Relaxed crystal structures

HfPt (Cmcm), relaxed in r2SCAN:
{"group": "Cmcm", "cell": {"a": 3.381, "b": 10.321, "c": 4.277}, "sites": [["Hf", "4c", 0, 0.1421, 0.25], ["Pt", "4c", 0, 0.4074, 0.25]]}

HfAu (P4/nmm), relaxed in r2SCAN:
{"group": "P4/nmm", "origin": 2, "cell": {"a": 3.491, "c": 6.33}, "sites": [["Hf", "2c", 0.25, 0.25, 0.6485], ["Au", "2c", 0.25, 0.25, 0.1278]]}

HfSi (Cmcm), relaxed in r2SCAN:
{"group": "Cmcm", "cell": {"a": 3.695, "b": 9.798, "c": 3.727}, "sites": [["Hf", "4c", 0, 0.146, 0.25], ["Si", "4c", 0, 0.4213, 0.25]]}

HfTe (P-6m2), relaxed in r2SCAN:
{"group": "P-6m2", "cell": {"a": 3.75, "c": 3.851}, "sites": [["Hf", "1a", 0, 0, 0], ["Te", "1d", "1/3", "2/3", 0.5]]}

HfTe (P4/nmm), relaxed in r2SCAN:
{"group": "P4/nmm", "origin": 2, "cell": {"a": 3.714, "c": 7.485}, "sites": [["Hf", "2c", 0.25, 0.25, 0.6139], ["Te", "2c", 0.25, 0.25, 0.2074]]}

HfIr (P4/mmm), relaxed in r2SCAN:
{"group": "P4/mmm", "cell": {"a": 3.079, "c": 3.642}, "sites": [["Hf", "1a", 0, 0, 0], ["Ir", "1d", 0.5, 0.5, 0.5]]}

HfAs (P63/mmc), relaxed in r2SCAN:
{"group": "P6_3/mmc", "cell": {"a": 3.798, "c": 6.464}, "sites": [["Hf", "2a", 0, 0, 0], ["As", "2c", "1/3", "2/3", 0.25]]}

HfIr (Cmcm), relaxed in r2SCAN:
{"group": "Cmcm", "cell": {"a": 3.137, "b": 10.135, "c": 4.471}, "sites": [["Hf", "4c", 0, 0.1431, 0.25], ["Ir", "4c", 0, 0.4077, 0.25]]}

HfNi (Cmcm), relaxed in r2SCAN:
{"group": "Cmcm", "cell": {"a": 3.214, "b": 9.832, "c": 4.046}, "sites": [["Hf", "4c", 0, 0.1395, 0.25], ["Ni", "4c", 0, 0.4163, 0.25]]}

HfBe (Cmcm), relaxed in r2SCAN:
{"group": "Cmcm", "cell": {"a": 3.317, "b": 10.032, "c": 3.729}, "sites": [["Hf", "4c", 0, 0.1503, 0.25], ["Be", "4c", 0, 0.439, 0.25]]}

HfHg (P4/mmm), relaxed in PBEsol:
{"group": "P4/mmm", "cell": {"a": 3.088, "c": 4.208}, "sites": [["Hf", "1a", 0, 0, 0], ["Hg", "1d", 0.5, 0.5, 0.5]]}

HfAg (P4/nmm), relaxed in PBEsol:
{"group": "P4/nmm", "origin": 2, "cell": {"a": 3.398, "c": 6.521}, "sites": [["Hf", "2c", 0.25, 0.25, 0.6418], ["Ag", "2c", 0.25, 0.25, 0.1146]]}

HfPd (Cmcm), relaxed in r2SCAN:
{"group": "Cmcm", "cell": {"a": 3.299, "b": 10.302, "c": 4.349}, "sites": [["Hf", "4c", 0, 0.142, 0.25], ["Pd", "4c", 0, 0.4108, 0.25]]}

HfBi (P4/nmm), relaxed in PBEsol:
{"group": "P4/nmm", "origin": 2, "cell": {"a": 3.795, "c": 6.863}, "sites": [["Hf", "2c", 0.25, 0.25, 0.625], ["Bi", "2c", 0.25, 0.25, 0.1771]]}

HfGe (Cmcm), relaxed in PBEsol:
{"group": "Cmcm", "cell": {"a": 3.711, "b": 9.97, "c": 3.841}, "sites": [["Hf", "4c", 0, 0.1433, 0.25], ["Ge", "4c", 0, 0.4116, 0.25]]}

HfCu (P4/nmm), relaxed in PBEsol:
{"group": "P4/nmm", "origin": 2, "cell": {"a": 3.226, "c": 6.274}, "sites": [["Hf", "2c", 0.25, 0.25, 0.6577], ["Cu", "2c", 0.25, 0.25, 0.0971]]}
